Relaxed surfaces of LaS4Ba2Ac2As (I4/mmm)

Miller indices refer to the conventional cell with roughly a = 4.4 Å, c = 31.3 Å. A slab's termination, or an adsorbate's site, needn't be the most stable one. Unless it was free, the lattice is the bulk crystal's, which may come from another functional.

A (001) slab with Ba2S2 beyond the crystal's formula (2 Ac, 1 As, 4 Ba, 1 La and 6 S atoms), relaxed in r2SCAN:
14
Lattice="4.4017 0 0 0 4.4017 0 0 0 34.8071" pbc="T T F"
S 0 0 7.981
Ba 2.201 2.201 7.998
Ba 0 0 11.157
S 2.201 2.201 11.225
S 0 0 14.346
Ac 2.201 2.201 14.342
La 0 0 17.404
As 2.201 2.201 17.404
S 0 0 20.462
Ac 2.201 2.201 20.465
S 2.201 2.201 23.582
Ba 0 0 23.65
S 0 0 26.827
Ba 2.201 2.201 26.81

A (001) slab (2 Ac, 1 As, 2 Ba, 1 La and 4 S atoms), relaxed in r2SCAN:
10
Lattice="4.4017 0 0 0 4.4017 0 0 0 28.3166" pbc="T T F"
Ba 0 0 7.966
S 2.201 2.201 8.014
S 0 0 11.074
Ac 2.201 2.201 11.104
La 0 0 14.158
As 2.201 2.201 14.158
S 0 0 17.242
Ac 2.201 2.201 17.213
S 2.201 2.201 20.303
Ba 0 0 20.35

A (001) slab with Ac2Ba2S4 beyond the crystal's formula (4 Ac, 1 As, 4 Ba, 1 La and 8 S atoms), relaxed in r2SCAN:
18
Lattice="4.4017 0 0 0 4.4017 0 0 0 40.9881" pbc="T T F"
S 0 0 7.876
Ac 2.201 2.201 8.107
S 2.201 2.201 10.999
Ba 0 0 11.102
Ba 2.201 2.201 14.23
S 0 0 14.35
Ac 0 0 17.422
S 2.201 2.201 17.429
As 0 0 20.494
La 2.201 2.201 20.494
Ac 0 0 23.566
S 2.201 2.201 23.559
S 0 0 26.638
Ba 2.201 2.201 26.758
Ba 0 0 29.886
S 2.201 2.201 29.989
Ac 2.201 2.201 32.881
S 0 0 33.112

A (001) slab with Ac2AsBa2LaS2 beyond the crystal's formula (8 Ac, 4 As, 8 Ba, 4 La and 14 S atoms), relaxed in r2SCAN:
38
Lattice="4.4017 0 0 0 8.8033 0 0 0 43.9721" pbc="T T F"
Ba 0 4.432 7.962
S 2.201 6.603 8.034
Ba 0 8.773 7.962
Ac 2.201 2.201 11.115
S 0 4.412 11.093
Ac 2.201 6.603 11.1
S 0 8.793 11.092
As 2.201 2.201 14.15
La 0 4.403 14.146
La 0 8.801 14.146
As 2.201 6.602 14.172
S 0 -0.001 17.219
Ac 2.201 2.201 17.219
S 0 4.402 17.22
Ac 2.201 6.602 17.227
S 2.201 2.201 20.304
S 2.201 6.602 20.311
Ba 0 0.001 20.413
Ba 0 4.401 20.414
Ba 2.201 2.202 23.558
Ba 2.201 6.602 23.56
S 0 0 23.661
S 0 4.401 23.668
Ac 0 0 26.745
S 2.201 2.2 26.753
Ac 0 4.402 26.753
S 2.201 6.603 26.754
As 0 0 29.8
La 2.201 2.199 29.826
As 0 4.402 29.823
La 2.201 6.604 29.826
Ac 0 0 32.872
S 2.201 2.191 32.88
Ac 0 4.402 32.857
S 2.201 6.613 32.88
S 0 0 35.938
Ba 2.201 2.171 36.01
Ba 2.201 6.632 36.01
